Relaxed structures from a DFT study of the gas-phase abstraction TaF5 + SiCl3 → TaF4 + SiCl3F

They can include metastable forms and fragments. Learned potentials proposed many of the starting structures.

The reactants' complex (3 Cl, 5 F, 1 Si and 1 Ta atoms, doublet), relaxed in ωB97X-D3(BJ):
10
pbc="F F F"
Ta 0.366 -0.586 1.344
F 1.522 -0.741 2.768
F 1.501 0.195 0.033
F 0.709 -2.24 0.522
F -0.278 1.144 1.688
F -1.21 -1.295 2.059
Cl -1.339 -0.355 -0.792
Si -0.119 0.694 -2.156
Cl -1.116 0.566 -3.924
Cl -0.036 2.618 -1.542
